Relaxed structures: Cmc21 K2Se3(110) on C2/c BiVO4(110)

2 cells of K2Se3(110) on 3 of BiVO4(110), with [1-1-2] along [1-1-2]; the film is strained by +1.1% and −1.7% in the plane and +0.6% along its normal. The learned potential PET-MAD placed the film on the substrate, for up to three pairs of terminations. DFT then relaxed up to 6 Å on each side of the interface, with the rest of the substrate held and the rest of the film rigid, and the same atoms of each slab alone.

The interface (24 Bi, 32 K, 96 O, 48 Se and 24 V atoms), relaxed in r2SCAN+rVV10:
224
Lattice="-7.6648 6.323 0 -7.6664 -6.323 0 0 0 57.6" pbc="T T F"
O -9.778 -2.325 7.045
O -4.667 -2.325 7.045
O -7.222 3.998 7.045
Bi -6.342 -4.201 7.278
Bi -8.897 2.122 7.278
Bi -3.786 2.122 7.278
O -13.42 -0.037 7.457
O -8.31 -0.037 7.457
O -3.199 -0.037 7.457
O -8.209 -5.301 7.921
O -10.763 1.022 7.921
O -5.652 1.022 7.921
V -8.828 -1.511 8.121
V -3.718 -1.511 8.121
V -6.272 4.812 8.121
O -7.395 -2.547 8.415
O -9.949 3.776 8.415
O -4.839 3.776 8.415
O -5.26 -4.105 9.129
O -7.814 2.218 9.129
O -2.704 2.218 9.129
V -8.96 -5.154 9.42
V -11.514 1.169 9.42
V -6.404 1.169 9.42
O -9.644 -1.286 9.659
O -4.534 -1.286 9.659
O -7.088 5.037 9.659
O -12.183 -0.229 10.187
O -7.072 -0.229 10.187
O -1.962 -0.229 10.187
O -7.771 -4.564 10.455
Bi -11.449 -2.432 10.515
Bi -6.339 -2.432 10.515
O -10.325 1.76 10.455
O -5.215 1.76 10.455
Bi -8.893 3.891 10.515
Bi -14.027 0.146 11.765
Bi -8.916 0.146 11.765
Bi -3.806 0.146 11.765
O -10.191 -4.097 11.88
O -5.08 -4.097 11.88
O -7.635 2.226 11.88
O -8.228 -2.155 12.108
O -3.117 -2.155 12.108
O -5.672 4.168 12.108
O -10.783 -1.178 12.541
O -5.672 -1.178 12.541
O -8.227 5.145 12.541
V -8.941 -3.512 12.898
V -11.495 2.811 12.898
V -6.385 2.811 12.898
O -7.664 -4.643 13.188
O -10.218 1.681 13.188
O -5.108 1.681 13.188
O -12.773 0.281 13.785
O -7.663 0.281 13.785
O -2.552 0.281 13.785
V -11.496 -0.85 14.076
V -6.385 -0.85 14.076
V -1.275 -0.85 14.076
O -9.654 -3.183 14.433
O -4.543 -3.183 14.433
O -7.098 3.14 14.433
O -12.209 -2.207 14.865
O -7.099 -2.207 14.865
O -9.653 4.116 14.865
O -10.219 -0.305 15.108
O -5.108 -0.305 15.108
O -7.663 6.018 15.108
Bi -6.386 -4.543 15.239
Bi -8.941 1.78 15.239
Bi -3.83 1.78 15.239
Bi -8.941 -1.89 16.414
Bi -3.831 -1.89 16.414
Bi -6.385 4.433 16.414
O -12.774 0.195 16.545
O -7.663 0.195 16.545
O -2.553 0.195 16.545
O -8.229 -4.226 16.788
O -10.784 2.097 16.788
O -5.673 2.097 16.788
O -10.784 -3.249 17.221
O -5.674 -3.249 17.221
O -8.228 3.074 17.221
V -11.497 0.74 17.577
V -6.386 0.74 17.577
V -1.276 0.74 17.577
O -10.22 -0.391 17.868
O -5.109 -0.391 17.868
O -7.664 5.932 17.868
O -12.775 -1.79 18.465
O -7.664 -1.79 18.465
O -2.554 -1.79 18.465
V -11.498 -2.921 18.756
V -6.387 -2.921 18.756
V -8.941 3.402 18.756
O -12.21 1.069 19.112
O -7.099 1.069 19.112
O -1.989 1.069 19.112
O -7.078 -4.292 19.504
O -9.624 2.023 19.513
O -4.514 2.03 19.527
O -10.237 -2.357 19.776
O -5.123 -2.357 19.791
O -7.68 3.97 19.773
Bi -14.061 -0.309 19.906
Bi -8.953 -0.272 19.898
Bi -3.849 -0.299 19.899
Bi -8.97 -4.025 21.093
Bi -11.522 2.31 21.111
Bi -6.411 2.309 21.113
O -7.569 -1.916 21.213
O -12.759 -1.847 21.227
O -2.473 -1.846 21.23
O -10.773 0.103 21.44
O -5.69 0.084 21.446
O -0.54 0.091 21.499
O -8.223 1.133 21.954
O -3.064 1.074 22.001
O -13.329 1.162 21.959
V -11.461 -1.301 22.204
V -6.369 -1.301 22.236
V -8.933 5.046 22.276
O -10.103 -2.4 22.45
O -7.601 3.939 22.524
O -4.965 -2.361 22.557
O -5.263 2.366 23.183
O -10.434 2.467 23.237
O -7.883 -3.931 23.301
V -6.439 -4.971 23.51
V -3.886 1.335 23.518
V -8.997 1.434 23.496
O -12.081 -1.062 23.727
O -7.116 -1.102 23.724
O -1.994 -1.123 23.82
O -14.663 -0.113 24.203
O -4.455 -0.102 24.218
O -9.479 0.043 24.292
Bi -8.995 -2.319 24.364
Bi -3.88 -2.285 24.392
Bi -6.383 4.05 24.393
O -5.421 -4.224 24.57
O -2.879 2.121 24.629
O -7.961 2.211 24.563
K -1.191 0.533 25.99
K -8.032 0.567 26.599
Se -7.456 -2.619 26.892
Se -7.382 4.196 27.216
Se -6.035 -4.269 27.869
Se -5.868 2.505 27.984
Se -10.921 -0.046 28.542
Se -3.359 -0.031 28.553
K -10.083 -3.244 28.785
K -10.119 3.093 28.776
K -6.151 -1.508 29.819
Se -7.118 1.644 29.8
Se -7.126 -4.644 29.926
K -6.077 4.961 29.995
Se -9.583 -0.498 30.464
Se -1.981 -0.487 30.457
Se -3.349 -1.997 31.745
Se -10.961 -1.979 31.768
K -12.123 1.181 31.89
K -4.5 1.165 31.855
K -8.336 -3.733 32.859
Se -7.151 -0.544 32.944
K -8.335 2.59 32.859
Se -7.15 5.779 32.944
Se -5.731 -2.049 34.139
Se -5.73 4.274 34.139
K -9.998 -1.116 34.832
K -2.333 -1.116 34.832
Se -10.995 2.08 34.913
Se -3.33 2.08 34.913
Se -7.135 -2.72 35.962
Se -7.134 3.603 35.962
K -13.843 0.498 36.06
K -6.177 0.498 36.06
Se -9.596 1.452 36.747
Se -1.93 1.452 36.747
Se -10.981 -0.093 37.944
Se -3.315 -0.093 37.944
K -4.507 -3.213 38.03
K -4.506 3.11 38.03
K -8.336 -1.854 39.037
K -8.335 4.469 39.037
Se -7.151 -4.988 39.123
Se -7.15 1.335 39.123
Se -13.396 -0.17 40.317
Se -5.73 -0.17 40.317
K -9.998 0.763 41.01
K -2.332 0.763 41.01
Se -10.996 -2.363 41.091
Se -3.33 -2.363 41.091
Se -7.135 -0.84 42.14
Se -7.134 5.483 42.14
K -6.178 -3.946 42.238
K -6.177 2.377 42.238
Se -9.597 -2.991 42.925
Se -9.596 3.332 42.925
Se -10.981 1.787 44.123
Se -3.315 1.787 44.123
K -12.172 -1.334 44.208
K -4.506 -1.334 44.208
K -8.336 0.026 45.215
K -0.67 0.026 45.215
Se -7.151 -3.108 45.301
Se -7.15 3.215 45.301
Se -5.769 -4.65 46.516
Se -5.768 1.673 46.516
K -10.022 -3.695 47.208
Se -10.993 -0.502 47.23
Se -3.327 -0.502 47.23
K -10.021 2.628 47.208
Se -7.162 -5.208 48.379
K -6.288 -2.008 48.36
Se -7.161 1.115 48.379
K -6.287 4.315 48.36
Se -9.785 -1.165 49.179
Se -2.12 -1.165 49.179
K -12.053 0.863 50.271
K -4.387 0.863 50.271
Se -11.375 -2.321 50.495
Se -3.709 -2.321 50.495

The strained slab of Cmc21 K2Se3(110) alone (32 K and 48 Se atoms), relaxed in r2SCAN+rVV10:
80
Lattice="-7.6648 6.323 0 -7.6664 -6.323 0 0 0 38.4" pbc="T T F"
Se -7.453 -2.789 7.284
Se -7.451 3.534 7.285
K -8.19 0.35 7.484
K -0.525 0.35 7.483
Se -5.889 -4.011 8.57
Se -5.887 2.312 8.571
K -10.057 -3.119 9.377
Se -10.967 0.088 9.372
Se -3.302 0.088 9.371
K -10.055 3.204 9.377
Se -7.122 -4.638 10.511
K -6.135 -1.455 10.512
Se -7.121 1.684 10.511
K -6.134 4.868 10.512
Se -9.548 -0.504 11.209
Se -1.882 -0.504 11.209
Se -10.953 -2.03 12.418
Se -3.288 -2.03 12.418
K -12.137 1.141 12.529
K -4.471 1.141 12.531
K -8.304 -3.834 13.521
K -8.303 2.489 13.521
Se -7.118 -0.645 13.606
Se -7.118 5.679 13.606
Se -5.698 -2.15 14.8
Se -5.698 4.173 14.8
K -9.966 -1.217 15.493
K -2.3 -1.217 15.493
Se -10.963 1.98 15.574
Se -3.298 1.98 15.574
Se -7.103 -2.82 16.624
Se -7.102 3.503 16.624
K -13.811 0.397 16.721
K -6.145 0.397 16.721
Se -9.564 1.352 17.409
Se -1.898 1.352 17.409
Se -10.949 -0.193 18.606
Se -3.283 -0.193 18.606
K -4.474 -3.314 18.691
K -4.474 3.009 18.691
K -8.304 -1.954 19.699
K -8.303 4.369 19.699
Se -7.119 -5.088 19.784
Se -7.118 1.235 19.784
Se -13.364 -0.27 20.978
Se -5.698 -0.27 20.978
K -9.966 0.663 21.671
K -2.3 0.663 21.671
Se -10.964 -2.464 21.752
Se -3.298 -2.464 21.752
Se -7.103 -0.94 22.802
Se -7.102 5.383 22.802
K -6.146 -4.046 22.899
K -6.145 2.277 22.899
Se -9.564 -3.091 23.587
Se -9.564 3.232 23.587
Se -10.949 1.687 24.784
Se -3.283 1.687 24.784
K -12.14 -1.434 24.869
K -4.474 -1.434 24.869
K -8.304 -0.074 25.877
K -0.638 -0.074 25.877
Se -7.119 -3.208 25.962
Se -7.118 3.115 25.962
Se -13.401 1.573 27.177
Se -5.735 1.573 27.177
K -9.989 -3.796 27.87
Se -10.961 -0.602 27.892
Se -3.295 -0.602 27.892
K -9.988 2.527 27.87
Se -7.129 -5.309 29.041
K -6.256 -2.108 29.021
Se -7.129 1.014 29.041
K -6.255 4.215 29.021
Se -9.753 -1.266 29.841
Se -2.088 -1.266 29.841
K -12.02 0.763 30.933
K -4.355 0.763 30.933
Se -11.342 -2.422 31.157
Se -3.677 -2.422 31.157
